Relaxed structures: PtAgF6

In PtAgF6, one F atom in 24 was replaced by O, S or Cl. All runs used one cell of 32 atoms, in which the atoms and the lattice relaxed.

PtAgF6 (R-3), relaxed in r2SCAN:
{"group": "R-3", "cell": {"a": 5.092, "c": 14.646}, "sites": [["Ag", "3a", 0, 0, 0], ["F", "18f", 0.0154, 0.6428, 0.0899], ["Pt", "3b", 0, 0, 0.5]]}

PtAgF6 (R-3), relaxed in PBEsol:
{"group": "R-3", "cell": {"a": 5.149, "c": 14.606}, "sites": [["Ag", "3a", 0, 0, 0], ["F", "18f", 0.0163, 0.3113, 0.4232], ["Pt", "3b", 0, 0, 0.5]]}

O substituting for F in PtAgF6 (R-3), 1 in 24, relaxed in r2SCAN:
32
Lattice="4.8371 -2.8935 4.7145 -0.129 5.9249 4.9387 -5.172 -2.94 5.0487" pbc="T T T"
F 1.559 -0.149 3.505
F -0.995 -1.358 3.589
F -0.724 1.626 3.665
Ag 4.831 -2.896 4.718
Ag -0.18 -2.925 4.9
F 2.897 -2.978 6.095
F 3.191 -0.072 6.083
F -2.116 -3.013 6.243
F 0.651 -1.242 6.197
F -1.716 0.131 6.195
F 0.691 4.334 6.217
F 0.555 1.456 6.341
F -1.901 3.138 6.311
F -4.381 -1.291 6.396
Pt 2.273 4.471 7.301
Pt -0.138 0.021 7.414
Pt -2.724 4.445 7.469
F 3.913 1.406 8.277
F 1.396 -3.078 8.412
F -0.997 -1.406 8.356
F -1.186 -4.257 8.493
O 1.361 0.062 8.475
F 1.618 3.089 8.47
F -3.656 0.185 8.584
F -1.035 1.278 8.566
F -3.374 3.048 8.618
Ag 2.123 -1.352 9.633
Ag -2.829 -1.413 9.863
F 0.251 -1.492 11.011
F 0.509 1.426 11.133
F -2.051 0.233 11.203
Pt -0.401 -2.858 12.215

O substituting for F in PtAgF6 (R-3), 1 in 24, relaxed in PBEsol:
32
Lattice="4.9214 -2.9142 4.7182 -0.0803 6.0056 4.9138 -5.2087 -2.9883 4.9811" pbc="T T T"
Pt 2.45 -1.461 2.366
F 1.623 -0.138 3.496
F -1.026 -1.404 3.573
F -0.718 1.655 3.637
F 2.989 -3.037 6.077
F 0.666 -1.251 6.15
F 3.291 -0.03 6.09
F -1.669 0.164 6.148
F -2.066 -3.074 6.195
F 0.793 4.43 6.186
F -4.42 -1.313 6.312
F 0.635 1.454 6.27
F -1.882 3.176 6.27
Pt -0.091 0.04 7.355
Pt -2.697 4.495 7.413
F -0.975 -1.365 8.314
F 4.042 1.423 8.283
F -1.182 -4.337 8.441
F 1.468 -3.121 8.374
O 1.401 0.05 8.421
F 1.678 3.168 8.432
F -3.662 0.143 8.502
F -0.967 1.328 8.488
F -3.379 3.107 8.555
Ag 2.205 -1.356 9.583
Ag 4.83 3.084 9.638
Ag -2.784 -1.431 9.79
Ag -0.232 3.042 9.781
F 0.342 -1.521 10.966
F -2.003 0.242 11.127
F 0.631 1.472 11.063
Pt -0.33 -2.894 12.145

S substituting for F in PtAgF6 (R-3), 1 in 24, relaxed in r2SCAN:
32
Lattice="5.1175 -2.8924 4.8489 -0.0788 5.9028 5.0086 -5.1711 -2.8334 4.9441" pbc="T T T"
F -1.031 -1.264 3.545
F 1.649 -0.225 3.555
F -0.686 1.585 3.65
Ag -0.141 -2.813 4.932
Ag -5.134 -2.826 4.97
Ag -2.565 1.444 5.016
F 3.198 -2.932 6.111
F -4.356 -1.101 6.246
F -1.58 -0.017 6.235
F 0.629 1.501 6.244
F -1.972 -2.948 6.277
F 0.857 -1.17 6.256
F -1.837 3.177 6.346
F 0.877 4.291 6.29
F 3.419 0.037 6.395
Pt 2.511 -4.285 7.3
Pt 0.039 0.105 7.445
Pt 2.425 4.369 7.433
F 1.669 -2.951 8.422
F -3.554 0.218 8.45
F -1.111 -4.252 8.506
F -0.733 -1.324 8.489
F -0.967 1.37 8.509
F 1.675 2.962 8.548
F 4.247 1.344 8.557
F -3.353 3.143 8.644
S 1.76 0.382 8.708
Ag -2.656 -1.374 9.785
F 0.617 -1.339 11.148
F -1.879 0.238 11.243
F 0.843 1.492 11.214
Pt -0.071 -2.74 12.292

S substituting for F in PtAgF6 (R-3), 1 in 24, relaxed in PBEsol:
32
Lattice="5.17 -2.9541 4.8343 -0.0695 5.9962 4.9635 -5.1674 -2.8719 4.8825" pbc="T T T"
F 1.732 -0.238 3.546
F -1.085 -1.292 3.571
F -0.687 1.606 3.655
Ag -5.12 -2.877 4.909
Ag -0.077 -2.848 4.884
Ag -2.603 1.475 4.957
F 3.296 -3.018 6.086
F -4.43 -1.093 6.147
F -1.889 -3.023 6.207
F 0.851 -1.175 6.193
F -1.561 0.049 6.185
F 0.705 1.511 6.174
F 0.931 4.388 6.247
F -1.801 3.229 6.287
F 3.374 0.065 6.498
Pt 5.118 0.064 7.34
Pt 0.073 0.132 7.378
Pt 2.489 4.433 7.378
F 1.703 -3.041 8.321
F -3.54 0.173 8.308
F -1.045 -4.36 8.424
F -0.721 -1.283 8.436
F -0.892 1.429 8.442
F 1.721 3.034 8.485
F -3.387 3.192 8.513
S 1.821 0.361 8.622
F 4.302 1.299 8.584
Ag -2.608 -1.393 9.697
F 0.982 1.468 11.003
F 0.62 -1.4 11.078
F -1.84 0.243 11.13
Pt 2.499 1.613 12.199

Cl substituting for F in PtAgF6 (R-3), 1 in 24, relaxed in r2SCAN:
32
Lattice="5.1531 -2.9331 4.8749 -0.0358 5.9479 4.9649 -5.1876 -2.9121 4.9258" pbc="T T T"
Pt 2.55 -1.459 2.444
F -1.028 -1.371 3.566
F 1.712 -0.129 3.552
F -0.667 1.567 3.562
Ag 5.146 -2.903 4.899
Ag 2.543 1.498 4.938
Ag -2.515 1.415 4.994
F -1.904 -2.996 6.245
F 3.233 -3.016 6.194
F 0.783 -1.258 6.203
F -4.306 -1.222 6.246
F -1.677 -0.125 6.236
F 3.653 -0.022 6.193
F 0.553 1.416 6.163
F -1.789 3.181 6.319
F 0.962 4.409 6.272
Pt 2.54 -4.39 7.352
Pt -0.075 0.032 7.357
Pt -5.141 0.074 7.396
F -1.084 -4.297 8.506
F 1.695 -3.078 8.478
F -0.778 -1.361 8.488
F -3.588 0.136 8.529
F -0.97 1.331 8.478
F 4.37 1.359 8.501
F 1.763 3.118 8.534
Cl 1.766 0.3 8.586
F -3.338 3.119 8.598
Ag -0.109 2.993 9.866
F 0.731 -1.443 11.185
F -1.832 0.243 11.227
F 0.902 1.483 11.251

Cl substituting for F in PtAgF6 (R-3), 1 in 24, relaxed in PBEsol:
32
Lattice="5.2085 -2.9667 4.8629 -0.0351 6.0091 4.9475 -5.2269 -2.9369 4.9014" pbc="T T T"
Ag -0.003 0.008 0.02
Pt -2.625 -1.469 2.469
F -1.048 -1.409 3.571
F 1.771 -0.15 3.552
F -0.694 1.591 3.553
Ag 2.575 1.509 4.913
Ag -2.558 1.462 4.965
F 0.603 1.427 6.131
F -1.886 -3.06 6.222
F 3.312 -3.073 6.183
F 0.762 -1.256 6.181
F -4.379 -1.236 6.209
F -1.675 -0.062 6.207
F 3.683 -0.009 6.186
F -1.815 3.216 6.303
F 0.991 4.473 6.258
Pt -0.064 0.062 7.325
Pt -5.198 0.066 7.364
Pt 2.549 4.517 7.388
F 1.752 -3.109 8.447
F -0.928 1.384 8.442
F -1.083 -4.387 8.47
F -0.796 -1.316 8.458
F -3.637 0.108 8.486
F 4.42 1.342 8.487
F 1.778 3.152 8.506
Cl 1.779 0.3 8.552
F -3.386 3.176 8.56
Ag -0.086 3.034 9.84
F 0.742 -1.491 11.145
F -1.861 0.236 11.177
F 0.959 1.52 11.193
